Relaxed point defects in Cs3NbCl8 (P63mc)

Each is one defect in a periodic cell, named by the atoms that it adds and removes. Nearby atoms may have rearranged, and its site needn't be the most stable one. Unless it was free, the lattice is the bulk crystal's, which may come from another functional.

One Cl vacancy (Cl31Cs12Nb4, charge +1), relaxed in r2SCAN+rVV10:
47
Lattice="4.9958 -8.653 0 -4.9958 -8.653 0 0 0 -17.9636" pbc="T T T"
Cs -0.052 -14.684 -17.797
Cs 2.636 -9.958 -17.792
Cs -2.77 -9.977 -17.745
Cl -1.728 -6.733 -16.757
Cl 1.623 -6.706 -16.75
Cl -0.077 -3.83 -16.787
Cl 4.898 -8.625 -15.469
Cl -1.77 -12.485 -14.863
Cl 1.621 -12.512 -14.867
Cl -0.033 -9.562 -14.949
Cl -0.088 -5.722 -13.725
Nb -0.066 -11.479 -13.591
Cs -2.851 -7.223 -13.265
Cs 2.663 -7.25 -13.227
Cs -0.065 -2.57 -13.239
Cl 1.613 -10.499 -12.155
Cl -1.737 -10.446 -12.188
Cl -0.094 -13.345 -12.055
Cl 4.956 -8.609 -10.835
Cl -0.036 -7.595 -10.59
Cl -1.757 -4.671 -10.46
Cl 1.651 -4.643 -10.524
Nb -0.017 -5.688 -9.173
Cs -2.634 -10.001 -8.78
Cs 2.624 -10.014 -8.763
Cs 0.035 -14.587 -8.723
Cl 1.701 -6.691 -7.861
Cl -1.658 -6.709 -7.793
Cl 0.006 -3.793 -7.735
Cl -4.984 -8.671 -6.629
Cl -1.672 -12.539 -6.28
Cl 1.702 -12.523 -6.24
Cl -0.004 -9.61 -6.231
Cl -0.008 -5.786 -4.865
Nb -0.007 -11.58 -4.838
Cs -2.677 -7.383 -4.269
Cs 2.675 -7.372 -4.321
Cs -0.028 -2.667 -4.26
Cl -0.009 -13.517 -3.494
Cl -1.685 -10.652 -3.472
Cl 1.643 -10.623 -3.452
Cl 4.961 -8.669 -2.052
Cl -1.761 -4.835 -1.57
Cl 1.635 -4.814 -1.568
Cl -0.043 -7.759 -1.528
Cl -0.066 -11.548 -0.406
Nb -0.055 -5.776 -0.202

One Cl vacancy (Cl31Cs12Nb4, charge -1), loosely relaxed in r2SCAN+rVV10:
47
Lattice="4.9958 -8.653 0 -4.9958 -8.653 0 0 0 -17.9636" pbc="T T T"
Cl -1.721 -6.765 -16.917
Cl 1.718 -6.76 -16.914
Cl -0.007 -3.774 -16.908
Cl 1.688 -12.565 -15.301
Cl -1.723 -12.535 -15.3
Cl 0.004 -9.571 -15.273
Cl 0.005 -5.741 -14.044
Nb -0.009 -11.568 -13.936
Cs 0.009 -2.769 -13.066
Cs 2.528 -7.278 -13.006
Cs -2.53 -7.242 -12.992
Cl -0.021 -13.543 -12.538
Cl -1.698 -10.583 -12.52
Cl 1.698 -10.609 -12.527
Cl 0.002 -0.005 -11.037
Cl 0.003 -7.755 -10.6
Cl 1.711 -4.764 -10.619
Cl -1.698 -4.749 -10.617
Cl -0.001 -11.561 -9.553
Nb 0.005 -5.748 -9.213
Cs -0.003 -14.64 -8.815
Cs -2.653 -9.998 -8.811
Cs 2.652 -10.006 -8.81
Cl -1.707 -6.73 -7.874
Cl 1.709 -6.738 -7.867
Cl 0.007 -3.781 -7.853
Cl 0 -17.304 -6.564
Cl -1.708 -12.54 -6.268
Cl 1.706 -12.544 -6.264
Cl -0.004 -9.561 -6.256
Nb -0.004 -11.553 -4.918
Cl 0.002 -5.753 -4.915
Cs -2.669 -7.317 -4.379
Cs 2.672 -7.322 -4.38
Cs -0.003 -2.651 -4.376
Cl -0.006 -13.519 -3.516
Cl -1.707 -10.577 -3.522
Cl 1.696 -10.577 -3.523
Cl -4.993 -8.651 -2.023
Cl 0.001 -7.747 -1.702
Cl -1.712 -4.777 -1.692
Cl 1.707 -4.775 -1.689
Cl 0.002 -11.519 -0.629
Nb -0.003 -5.771 -0.337
Cs -0.009 -14.536 -0.028
Cs -2.613 -10.056 -0.01
Cs 2.617 -10.042 -0.002

One Cs vacancy (Cl32Cs11Nb4, charge -1), relaxed in r2SCAN+rVV10:
47
Lattice="4.9958 -8.653 0 -4.9958 -8.653 0 0 0 -17.9636" pbc="T T T"
Cs 0.064 -14.668 -17.886
Cs 2.723 -10.039 -17.916
Cl -1.609 -6.802 -16.985
Cl 0.104 -3.846 -16.963
Cl 1.731 -6.757 -16.92
Cl 4.726 -8.524 -15.527
Cl -1.642 -12.569 -15.156
Cl 1.741 -12.564 -15.166
Cl 0.065 -9.635 -15.18
Nb 0.032 -11.569 -13.851
Cl -0.094 -5.716 -13.865
Cs -2.766 -7.401 -13.549
Cs 0.033 -2.562 -13.507
Cs 2.611 -7.267 -13.271
Cl 0.052 -13.494 -12.401
Cl -1.645 -10.59 -12.44
Cl 1.724 -10.605 -12.425
Cl -4.975 -8.659 -11.084
Cl -0.001 -7.712 -10.677
Cl -1.691 -4.77 -10.674
Cl 1.7 -4.763 -10.669
Cl 0 -11.544 -9.41
Nb -0.009 -5.744 -9.334
Cs 0.016 -14.673 -8.856
Cs -2.699 -9.981 -8.872
Cs 2.709 -9.994 -8.873
Cl 1.69 -6.727 -7.951
Cl -1.665 -6.729 -7.936
Cl 0.01 -3.836 -7.916
Cl -4.972 -8.664 -6.574
Cl 1.666 -12.53 -6.198
Cl -0.024 -9.578 -6.151
Cl -1.733 -12.506 -6.139
Cl -0.124 -5.666 -5.028
Nb 0.001 -11.554 -4.789
Cs 2.581 -7.259 -4.47
Cs -2.667 -7.397 -4.243
Cs 0.084 -2.594 -4.224
Cl 1.722 -10.598 -3.454
Cl 0.028 -13.505 -3.434
Cl -1.594 -10.621 -3.335
Cl 4.767 -8.501 -2.227
Cl 0.084 -7.722 -1.746
Cl -1.66 -4.789 -1.693
Cl 1.75 -4.836 -1.737
Cl -0.122 -11.48 -0.374
Nb 0.065 -5.785 -0.356

One Nb vacancy (Cl32Cs12Nb3, charge -5), loosely relaxed in r2SCAN+rVV10:
47
Lattice="4.9958 -8.653 0 -4.9958 -8.653 0 0 0 -17.9636" pbc="T T T"
Cs 0.005 -14.402 -17.404
Cs -2.405 -10.149 -17.321
Cs 2.398 -10.152 -17.228
Cl -1.646 -6.713 -17.227
Cl 1.656 -6.713 -17.231
Cl 0.002 -3.837 -17.246
Cl -4.977 -8.671 -15.75
Cl -2.182 -12.847 -15.464
Cl 2.19 -12.878 -15.438
Cl -0.03 -8.941 -15.422
Cs -2.741 -7.335 -13.459
Cs 2.776 -7.308 -13.474
Cs 0.003 -2.619 -13.466
Cl 0.012 -5.782 -13.387
Cl -2.072 -10.336 -12.158
Cl 2.067 -10.309 -12.194
Cl 0.02 -13.944 -12.088
Cl -0.002 -0.028 -10.925
Cl 0.001 -7.702 -10.567
Cl -1.692 -4.755 -10.565
Cl 1.708 -4.761 -10.551
Nb 0.001 -5.741 -9.309
Cs -0.008 -14.718 -8.977
Cl -0.009 -11.582 -9.047
Cs -2.699 -9.965 -9.022
Cs 2.681 -9.967 -9.047
Cl -1.706 -6.731 -7.856
Cl 1.699 -6.735 -7.846
Cl -0.004 -3.782 -7.838
Cl -0.012 -0.02 -6.481
Cl -1.722 -12.53 -6.2
Cl 1.689 -12.534 -6.216
Cl -0.015 -9.58 -6.213
Cl 0 -5.742 -5.036
Nb -0.008 -11.555 -4.872
Cs -2.659 -7.316 -4.337
Cs 2.66 -7.318 -4.326
Cs 0.004 -2.655 -4.296
Cl -0.004 -13.506 -3.499
Cl -1.694 -10.573 -3.494
Cl 1.695 -10.575 -3.517
Cl 0.011 -17.263 -2.074
Cl -0.001 -7.751 -2.011
Cl -1.712 -4.782 -2.022
Cl 1.715 -4.781 -2.022
Cl 0.028 -11.549 -0.853
Nb 0.001 -5.762 -0.58

One interstitial Cl atom (Cl33Cs12Nb4, charge +1), loosely relaxed in r2SCAN+rVV10:
49
Lattice="4.9958 -8.653 0 -4.9958 -8.653 0 0 0 -17.9636" pbc="T T T"
Cl -1.74 -6.718 -17.322
Cl 1.646 -6.726 -17.09
Cl -0.003 -3.818 -17.093
Cl -4.963 -8.643 -15.794
Cl 1.599 -12.587 -15.296
Cl -0.076 -9.635 -15.251
Cl -1.788 -12.564 -15.222
Cl -0.478 -5.982 -14.502
Nb -0.016 -11.583 -13.919
Cl 4.886 -8.691 -13.593
Cs 2.18 -7.005 -13.277
Cs 0.106 -3.204 -13.247
Cl 1.681 -10.636 -12.556
Cl -0.062 -13.543 -12.521
Cl -1.706 -10.625 -12.488
Cs -2.457 -7.23 -12.546
Cl 4.735 -8.767 -11.221
Cl 0.174 -7.709 -10.497
Cl -1.572 -4.667 -10.529
Cl 1.804 -4.748 -10.502
Cl 0.016 -11.577 -9.581
Nb 0.088 -5.713 -9.128
Cs -0.023 -14.638 -8.794
Cs -2.635 -10.04 -8.784
Cs 2.62 -10.023 -8.731
Cl -1.669 -6.723 -7.911
Cl 1.709 -6.692 -7.744
Cl 0.043 -3.821 -7.749
Cl -4.975 -8.656 -6.64
Cl 0.012 -9.577 -6.259
Cl -1.682 -12.528 -6.201
Cl 1.709 -12.54 -6.25
Cl 0.03 -5.73 -5.023
Nb 0.04 -11.531 -4.879
Cs -2.666 -7.297 -4.408
Cs 2.754 -7.264 -4.36
Cs 0.088 -2.602 -4.354
Cl 1.742 -10.541 -3.561
Cl 0.058 -13.434 -3.473
Cl -1.612 -10.541 -3.496
Cl -4.923 -8.6 -2.118
Cl -1.596 -4.673 -1.957
Cl 0.107 -7.666 -1.947
Cl 1.786 -4.73 -1.838
Cl 0.075 -11.498 -0.61
Nb 0.014 -5.729 -0.572
Cs 2.711 -9.969 -0.082
Cs -0.075 -14.565 -0.02
Cs -2.623 -10.053 -0.028

One interstitial Cl atom (Cl33Cs12Nb4, charge -1), loosely relaxed in r2SCAN+rVV10:
49
Lattice="4.9958 -8.653 0 -4.9958 -8.653 0 0 0 -17.9636" pbc="T T T"
Cs 0.01 -14.669 -17.82
Cl -1.678 -6.757 -16.885
Cl 1.678 -6.724 -16.897
Cl -0.023 -3.827 -16.877
Cl 0.008 -0.052 -15.622
Cl -1.712 -12.517 -15.118
Cl 1.704 -12.525 -15.121
Cl 0 -9.588 -15.097
Cl 0.008 -5.825 -13.907
Nb 0 -11.557 -13.785
Cs -2.69 -7.395 -13.405
Cs 2.71 -7.393 -13.404
Cs 0.01 -2.696 -13.413
Cl 0.001 -13.534 -12.432
Cl -1.669 -10.622 -12.359
Cl 1.682 -10.619 -12.375
Cl 0.02 -0.139 -11.187
Cl -1.693 -4.82 -10.744
Cl 1.7 -4.813 -10.735
Cl 0.01 -7.74 -10.639
Cl 0.021 -11.664 -9.467
Nb 0 -5.718 -9.332
Cs -0.005 -14.807 -9.109
Cs -2.567 -9.926 -8.857
Cs 2.586 -9.885 -8.903
Cl -0.007 -3.753 -8.028
Cl -1.677 -6.641 -7.93
Cl 1.681 -6.63 -7.922
Cl 0.005 -0.143 -6.754
Cl -2.069 -12.022 -6.114
Cl 2.086 -11.871 -6.13
Cl -0.051 -9.56 -6.053
Cl 0.103 -14.082 -5.916
Nb 0.007 -11.791 -4.905
Cl 0.01 -5.685 -4.878
Cs -2.613 -7.473 -4.469
Cs 2.663 -7.452 -4.5
Cs -0.004 -2.546 -4.297
Cl -1.635 -10.558 -3.387
Cl 1.57 -10.58 -3.351
Cl -0.095 -13.264 -3.029
Cl -0.004 -17.166 -2.141
Cl 0.003 -7.705 -1.675
Cl 1.659 -4.761 -1.662
Cl -1.729 -4.8 -1.65
Nb -0.015 -5.761 -0.335
Cl 0.014 -11.506 -0.05
Cs -2.734 -9.982 -0.078
Cs 2.737 -9.947 -0.056

One interstitial Cs atom (Cl32Cs13Nb4, charge +1), relaxed in r2SCAN+rVV10:
49
Lattice="4.9958 -8.653 0 -4.9958 -8.653 0 0 0 -17.9636" pbc="T T T"
Cs -0.08 -14.67 -17.763
Cs 2.656 -9.98 -17.769
Cs -2.702 -10.038 -17.651
Cl 1.575 -6.721 -16.859
Cl -1.823 -6.701 -16.827
Cl -0.132 -3.835 -16.809
Cl -0.041 -17.184 -15.582
Cl -0.003 -9.481 -15.255
Cl -1.682 -12.452 -15.104
Cl 1.674 -12.422 -15.095
Cl 0.058 -5.551 -14.001
Nb -0.016 -11.354 -13.816
Cs -2.721 -6.989 -13.511
Cs -0.101 -2.407 -13.475
Cs 2.814 -7.025 -13.392
Cl -1.739 -10.28 -12.552
Cl 1.656 -10.295 -12.482
Cl -0.028 -13.14 -12.235
Cl 0.233 -16.815 -11.207
Cl 0.029 -7.437 -11.159
Cl 1.485 -4.271 -11.066
Cl -1.763 -4.653 -10.72
Nb 0.138 -5.641 -9.674
Cs 3.443 -10.16 -9.404
Cs -2.702 -9.968 -9.218
Cl 0.358 -10.9 -9.134
Cl 2.207 -6.549 -8.899
Cs 0.437 -14.277 -8.814
Cl -1.263 -6.862 -8.166
Cl 0.256 -3.994 -7.932
Cs 1.377 -8.716 -6.66
Cl 4.806 -8.696 -6.559
Cl 1.446 -12.376 -6.079
Cl -1.391 -10.283 -6.123
Cl -1.74 -13.449 -5.805
Cl 0.039 -6.164 -4.985
Nb -0.408 -11.887 -4.632
Cs -0.259 -2.908 -4.411
Cs -2.788 -7.597 -4.272
Cl 1.158 -10.342 -3.646
Cs 2.74 -7.254 -3.484
Cl 0.192 -13.568 -3.111
Cl -1.98 -11.06 -3.107
Cl 0.092 -0.298 -1.957
Cl -0.169 -7.735 -1.559
Cl -1.778 -4.773 -1.645
Cl 1.573 -4.752 -1.544
Cl -0.003 -11.556 -0.399
Nb -0.137 -5.75 -0.228

Cl in place of one Cs atom (Cl33Cs11Nb4, charge -2), loosely relaxed in r2SCAN+rVV10:
48
Lattice="4.9958 -8.653 0 -4.9958 -8.653 0 0 0 -17.9636" pbc="T T T"
Cs 0.532 -15.555 -17.651
Cl 0.274 -3.526 -17.417
Cl 2.071 -6.436 -17.272
Cl -1.172 -6.555 -16.935
Cl -2.849 -9.492 -16.185
Cl 3.809 -8.655 -15.383
Cl 1.769 -12.648 -15.131
Cl 0.135 -9.709 -15.146
Cl -1.571 -12.66 -15.047
Cs 0.243 -2.519 -13.886
Nb 0.113 -11.589 -13.807
Cs -3.024 -7.433 -13.659
Cl -0.311 -5.697 -13.726
Cs 2.45 -7.101 -13.01
Cl -1.571 -10.553 -12.417
Cl 1.837 -10.641 -12.404
Cl 0.091 -13.495 -12.278
Cl 4.984 -8.65 -11.07
Cl -0.051 -7.673 -10.629
Cl -1.746 -4.747 -10.633
Cl 1.621 -4.657 -10.631
Cl -0.014 -11.512 -9.349
Nb -0.073 -5.69 -9.308
Cs 0.003 -14.646 -8.867
Cs -2.721 -9.958 -8.926
Cs 2.689 -9.948 -8.906
Cl 1.676 -6.672 -7.962
Cl -1.698 -6.7 -7.901
Cl -0.038 -3.785 -7.875
Cl -4.956 -8.634 -6.606
Cl 1.658 -12.498 -6.282
Cl -1.779 -12.48 -6.156
Cl -0.06 -9.575 -6.187
Cl -0.179 -5.727 -5.108
Nb 0.005 -11.577 -4.825
Cs 2.565 -7.257 -4.515
Cs 0.098 -2.646 -4.337
Cs -2.677 -7.449 -4.184
Cl 0.05 -13.496 -3.509
Cl 1.76 -10.596 -3.542
Cl -1.553 -10.607 -3.329
Cl 4.658 -8.675 -2.322
Cl 1.808 -4.755 -2.145
Cl -1.604 -4.839 -1.863
Cl 0.175 -7.678 -1.839
Nb 0.252 -5.603 -0.552
Cl 0.126 -12.429 -0.517
Cs 2.292 -10.065 -0.045

Cl in place of one Cs atom (Cl33Cs11Nb4, charge -1, atomic moments summing to 0.8 μB), relaxed in r2SCAN+rVV10:
48
Lattice="4.9958 -8.653 0 -4.9958 -8.653 0 0 0 -17.9636" pbc="T T T"
Cs 0.44 -14.97 -17.92
Cl 2.003 -6.636 -17.156
Cl 0.212 -3.768 -17.168
Cl -1.29 -6.793 -16.986
Cl -3.278 -9.43 -16.009
Cl 4.332 -8.552 -15.511
Cl -1.611 -12.577 -15.15
Cl 1.765 -12.615 -15.167
Cl 0.14 -9.654 -15.213
Cl -0.047 -5.682 -13.984
Nb 0.054 -11.577 -13.871
Cs 0.104 -2.559 -13.492
Cs -2.73 -7.297 -13.429
Cs 2.553 -7.213 -13.1
Cl 1.774 -10.618 -12.455
Cl -1.588 -10.549 -12.461
Cl 0.048 -13.482 -12.383
Cl -4.978 -8.647 -11.07
Cl -0.027 -7.692 -10.704
Cl -1.712 -4.749 -10.702
Cl 1.67 -4.717 -10.696
Cl -0.031 -11.542 -9.434
Nb -0.031 -5.717 -9.354
Cs -2.708 -9.97 -8.874
Cs 2.673 -9.988 -8.884
Cs 0.01 -14.663 -8.848
Cl -1.67 -6.707 -7.959
Cl 1.682 -6.704 -7.998
Cl -0.012 -3.816 -7.934
Cl -4.985 -8.669 -6.599
Cl 1.613 -12.526 -6.294
Cl -0.083 -9.591 -6.162
Cl -1.791 -12.516 -6.135
Cl -0.166 -5.718 -5.11
Nb -0.019 -11.591 -4.821
Cs 2.572 -7.279 -4.5
Cs 0.104 -2.645 -4.301
Cs -2.659 -7.49 -4.246
Cl 1.762 -10.635 -3.551
Cl 0.064 -13.545 -3.496
Cl -1.55 -10.665 -3.306
Cl 4.723 -8.624 -2.276
Cl 1.778 -4.802 -1.992
Cl 0.18 -7.73 -1.847
Cl -1.632 -4.868 -1.763
Nb 0.219 -5.736 -0.479
Cl -0.243 -11.846 -0.396
Cs 2.472 -10.126 -0.084

Cl in place of one Nb atom (Cl33Cs12Nb3, charge -2), loosely relaxed in r2SCAN+rVV10:
48
Lattice="4.9958 -8.653 0 -4.9958 -8.653 0 0 0 -17.9636" pbc="T T T"
Cs 0.39 -14.663 -17.771
Cs 2.671 -10.284 -17.696
Cs -2.614 -10.104 -17.651
Cl 2.064 -6.848 -17.123
Cl -1.278 -6.975 -16.909
Cl 0.267 -4.061 -16.891
Cl 0.003 -0.083 -15.747
Cl 2.211 -12.873 -15.622
Cl -1.636 -12.503 -15.076
Cl -0.086 -9.616 -15.132
Cl -0.07 -11.444 -13.767
Cl 0.076 -5.933 -13.768
Cs 2.898 -7.204 -13.637
Cs -2.887 -7.075 -13.531
Cs -0.374 -2.755 -13.533
Cl -0.051 -13.29 -12.351
Cl 1.508 -10.384 -12.445
Cl -2.641 -10.104 -12.358
Cl 4.372 -8.237 -10.939
Cl -0.1 -7.622 -10.681
Cl -1.788 -4.685 -10.57
Cl 1.61 -4.719 -10.649
Nb -0.027 -5.732 -9.329
Cs -3.111 -9.761 -9.217
Cl -0.34 -11.283 -9.137
Cs 2.55 -10.032 -8.878
Cs -0.05 -14.44 -8.84
Cl -1.727 -6.714 -7.904
Cl 1.638 -6.696 -7.916
Cl -0.025 -3.791 -7.867
Cl 4.903 -8.59 -6.562
Cl 1.741 -12.543 -6.218
Cl -1.655 -12.551 -6.115
Cl 0.083 -9.597 -6.108
Cl 0.063 -5.805 -4.906
Nb 0.066 -11.578 -4.815
Cs -2.621 -7.415 -4.429
Cs 0.099 -2.663 -4.413
Cs 2.766 -7.362 -4.25
Cl 0.132 -13.544 -3.45
Cl 1.804 -10.679 -3.431
Cl -1.576 -10.629 -3.399
Cl -4.841 -8.759 -2.067
Cl 0.217 -7.835 -1.797
Cl 1.803 -4.815 -1.827
Cl -1.563 -4.936 -1.626
Cl -0.054 -11.625 -0.675
Nb 0.243 -5.9 -0.377

Cl in place of one Nb atom (Cl33Cs12Nb3, charge -1, atomic moments summing to 0.8 μB), relaxed in r2SCAN+rVV10:
48
Lattice="4.9958 -8.653 0 -4.9958 -8.653 0 0 0 -17.9636" pbc="T T T"
Cs 0.376 -14.711 -17.725
Cs 2.804 -10.256 -17.687
Cs -2.566 -10.069 -17.69
Cl 2.012 -6.847 -17.146
Cl 0.32 -3.998 -17.074
Cl -1.308 -6.959 -17.042
Cl 4.929 -8.641 -15.572
Cl -1.699 -12.503 -15.159
Cl -0.066 -9.611 -15.153
Cl -2.449 -4.354 -15.169
Cl -0.325 -5.542 -14.158
Cl -0.083 -11.526 -13.83
Cs 2.43 -7.184 -13.578
Cs -2.939 -7.285 -13.266
Cs -0.218 -2.425 -13.202
Cl -0.146 -13.376 -12.476
Cl 1.467 -10.515 -12.468
Cl -2.343 -10.214 -12.108
Cl 4.432 -8.262 -11.122
Cl -0.094 -7.62 -10.741
Cl -1.811 -4.693 -10.652
Cl 1.591 -4.702 -10.721
Nb -0.063 -5.697 -9.374
Cl -0.198 -11.394 -9.122
Cs -2.952 -9.828 -9.014
Cs -0.074 -14.533 -8.854
Cs 2.583 -9.951 -8.901
Cl -1.734 -6.689 -7.96
Cl 1.608 -6.664 -7.977
Cl -0.06 -3.775 -7.933
Cl 4.92 -8.611 -6.577
Cl 1.719 -12.552 -6.178
Cl -1.675 -12.542 -6.07
Cl 0.061 -9.604 -6.072
Cl 0.039 -5.79 -4.987
Nb 0.065 -11.588 -4.771
Cs -2.642 -7.411 -4.426
Cs 0.105 -2.65 -4.403
Cs 2.747 -7.372 -4.338
Cl 0.108 -13.547 -3.4
Cl 1.799 -10.679 -3.399
Cl -1.58 -10.624 -3.339
Cl -4.89 -8.737 -2.025
Cl 0.227 -7.843 -1.875
Cl 1.861 -4.891 -1.92
Cl -1.545 -4.924 -1.729
Cl 0.071 -11.647 -0.512
Nb 0.25 -5.899 -0.507

Cs in place of one Cl atom (Cl31Cs13Nb4, charge +2), relaxed in r2SCAN+rVV10:
48
Lattice="4.9958 -8.653 0 -4.9958 -8.653 0 0 0 -17.9636" pbc="T T T"
Cl 0.118 -11.69 -17.582
Cl 0.243 -3.801 -17.295
Cl -1.868 -6.524 -17.191
Cl 1.42 -6.883 -16.965
Cl 4.56 -9.099 -15.711
Cs 2.536 -12.105 -15.441
Cl -0.114 -9.868 -14.504
Cl -0.345 -5.652 -14.019
Cl -1.915 -12.427 -13.92
Cs -2.933 -7.605 -13.927
Cs 2.52 -7.211 -13.422
Cl 0.751 -13.433 -12.766
Cs 0.121 -2.66 -12.829
Nb -0.29 -11.296 -12.615
Cl 1.921 -10.419 -12.269
Cl -2.024 -9.907 -11.845
Cl 4.853 -8.519 -11.044
Cl 0.175 -7.62 -10.691
Cl -1.644 -4.748 -10.556
Cl 1.789 -4.692 -10.519
Cl -0.135 -11.689 -10.233
Nb 0.052 -5.755 -9.238
Cs 0.062 -14.725 -8.867
Cs 2.62 -10.01 -8.83
Cs -2.751 -10.089 -8.619
Cl -1.616 -6.833 -7.948
Cl 1.733 -6.72 -7.867
Cl -0.028 -3.868 -7.799
Cl 4.96 -8.684 -6.697
Cl 1.654 -12.648 -6.398
Cl -0.029 -9.698 -6.366
Cl -1.707 -12.632 -6.258
Nb 0.03 -11.648 -4.979
Cl 0.06 -5.788 -4.987
Cs -2.632 -7.37 -4.553
Cs 2.772 -7.357 -4.518
Cs 0.156 -2.655 -4.457
Cl 1.799 -10.634 -3.744
Cl 0.101 -13.508 -3.512
Cl -1.55 -10.644 -3.514
Cl -4.801 -8.654 -2.3
Cl -1.572 -4.76 -1.992
Cl -0.092 -7.816 -1.863
Cl 1.835 -5.078 -1.898
Nb 0.003 -5.806 -0.595
Cs 2.624 -9.795 -0.54
Cs -0.294 -14.855 -0.077
Cs -2.567 -9.904 -0.026

Nb in place of one Cl atom (Cl31Cs12Nb5, charge +2), loosely relaxed in r2SCAN+rVV10:
48
Lattice="4.9958 -8.653 0 -4.9958 -8.653 0 0 0 -17.9636" pbc="T T T"
Cl -1.614 -6.998 -17.281
Cl 1.754 -6.702 -17.146
Cl -0.121 -3.945 -17.12
Cl 0.068 -17.152 -16.017
Cl -1.252 -12.555 -15.68
Cl 1.97 -11.969 -15.293
Cl -0.382 -9.288 -14.48
Cs -2.498 -6.661 -14.143
Cl 0.34 -5.268 -14.045
Nb 0.055 -11.734 -13.805
Cs 2.881 -7.039 -13.792
Cs -0.205 -2.176 -13.678
Cl -2.155 -11.638 -12.785
Cl 0.347 -13.631 -12.412
Cl 1.701 -10.485 -12.357
Nb -0.692 -9.887 -11.969
Cl -2.867 -8.83 -11.526
Cl 0.355 -7.71 -11.226
Cl -1.444 -4.694 -10.931
Cl 1.926 -4.953 -10.498
Cl -0.395 -11.068 -9.916
Nb 0.002 -5.877 -9.463
Cs -0.166 -14.532 -8.75
Cs 2.54 -10.312 -8.573
Cl -1.797 -7.129 -8.573
Cs -3.061 -10.315 -8.295
Cl 1.515 -7.077 -8.018
Cl -0.178 -4.201 -7.866
Cl 4.728 -8.601 -6.656
Cl -0.156 -9.763 -6.295
Cl 1.555 -12.711 -6.234
Cl -1.856 -12.73 -6.133
Cl -0.161 -5.809 -5.109
Nb -0.119 -11.669 -4.848
Cs -2.785 -7.419 -4.493
Cs 2.541 -7.336 -4.444
Cs -0.102 -2.7 -4.387
Cl 1.594 -10.67 -3.518
Cl -1.764 -10.647 -3.456
Cl -0.079 -13.591 -3.432
Cl -0.024 -0.054 -2.159
Cl 0.118 -7.772 -1.965
Cl -1.726 -4.897 -1.923
Cl 1.689 -4.755 -1.93
Nb 0.036 -5.81 -0.593
Cs 0.157 -14.559 -0.183
Cs -2.708 -10.216 -0.052
Cs 2.593 -9.958 -0.139

Nb in place of one Cl atom (Cl31Cs12Nb5, charge +4), loosely relaxed in r2SCAN+rVV10:
48
Lattice="4.9958 -8.653 0 -4.9958 -8.653 0 0 0 -17.9636" pbc="T T T"
Cl 1.673 -6.86 -16.979
Cl 0.231 -10.556 -16.882
Cl -1.667 -6.744 -16.874
Cl 0.025 -3.869 -16.889
Cl -4.949 -8.583 -15.733
Cl -1.811 -12.796 -15.64
Cl 1.969 -12.623 -14.812
Nb -0.033 -11.557 -14.794
Cl -0.623 -9.354 -14.051
Cs 2.687 -7.187 -13.617
Cl -0.248 -5.875 -13.649
Cs 0.409 -2.682 -13.591
Cs -3.208 -7.08 -13.21
Cl -0.99 -12.514 -12.682
Cl 2.422 -10.345 -12.1
Nb 0.188 -10.524 -11.991
Cl -0.554 -8.513 -11.039
Cl 0.032 -0.198 -10.935
Cl 1.589 -4.81 -10.637
Cl -1.695 -4.733 -10.586
Cl 0.075 -11.571 -9.88
Nb -0.06 -5.533 -9.127
Cs -0.122 -14.818 -8.692
Cs -2.754 -10.098 -8.578
Cs 2.89 -10.206 -8.5
Cl 1.477 -7.134 -8.405
Cl -1.722 -6.856 -8.128
Cl 0.109 -4.03 -7.518
Cl -4.953 -8.693 -6.504
Cl 0.048 -9.654 -6.292
Cl -1.665 -12.585 -6.249
Cl 1.704 -12.625 -6.23
Cl 0.073 -5.595 -5.059
Nb 0.021 -11.586 -4.883
Cs -2.568 -7.238 -4.477
Cs 2.655 -7.305 -4.397
Cs 0.029 -2.541 -4.131
Cl -0.001 -13.476 -3.461
Cl -1.64 -10.57 -3.524
Cl 1.682 -10.596 -3.5
Cl 0.143 -16.997 -2.272
Cl -0.067 -7.718 -1.752
Cl -1.711 -4.768 -1.667
Cl 1.696 -4.802 -1.663
Cs 3.095 -9.924 -0.28
Nb -0.019 -5.81 -0.346
Cs -2.786 -9.901 -0.196
Cs 0.103 -14.487 -0.113

Nb in place of one Cl atom (Cl31Cs12Nb5, charge +3, atomic moments summing to 0.8 μB), loosely relaxed in r2SCAN+rVV10:
48
Lattice="4.9958 -8.653 0 -4.9958 -8.653 0 0 0 -17.9636" pbc="T T T"
Cl 0.005 -11.003 -16.969
Cl -0.001 -3.72 -16.982
Cl -1.657 -6.66 -16.867
Cl 1.643 -6.651 -16.825
Cl 0.004 -17.131 -15.688
Cl -2.014 -12.672 -14.958
Cl 2.072 -12.66 -14.973
Nb 0.03 -11.6 -14.596
Cl 0.051 -9.237 -14.27
Cs 0.031 -2.681 -13.684
Cs -2.809 -7.117 -13.401
Cs 2.885 -7.109 -13.338
Cl 0.038 -12.846 -12.415
Nb 0.045 -10.447 -12.051
Cl -2.311 -10.215 -12.063
Cl 2.402 -10.235 -12.047
Cl 0.053 -7.863 -11.228
Cl 0.056 -16.925 -10.994
Cl 1.629 -4.804 -10.999
Cl -1.701 -4.901 -10.909
Cl 0.029 -11.111 -9.708
Nb 0.028 -5.822 -9.543
Cs 0.129 -14.439 -8.762
Cs -2.948 -10.071 -8.693
Cs 2.982 -10.021 -8.677
Cl 1.78 -6.88 -8.392
Cl -1.562 -7.008 -8.299
Cl -0.003 -4.111 -8.052
Cl 0.041 -17.101 -6.563
Cl -1.669 -12.431 -6.235
Cl 1.734 -12.4 -6.218
Cl 0.006 -9.487 -6.233
Cl 0.006 -5.503 -5.308
Nb 0.016 -11.435 -4.883
Cs -2.581 -7.175 -4.469
Cs 2.63 -7.143 -4.512
Cs 0.002 -2.443 -4.32
Cl 0.028 -13.357 -3.474
Cl -1.661 -10.488 -3.466
Cl 1.672 -10.451 -3.468
Cl 0 -16.947 -2.245
Cl 0.02 -7.684 -1.671
Cl -1.686 -4.763 -1.699
Cl 1.728 -4.769 -1.677
Nb 0.01 -5.722 -0.35
Cs -2.847 -9.765 -0.16
Cs 2.843 -9.743 -0.157
Cs -0.003 -14.384 -0.027
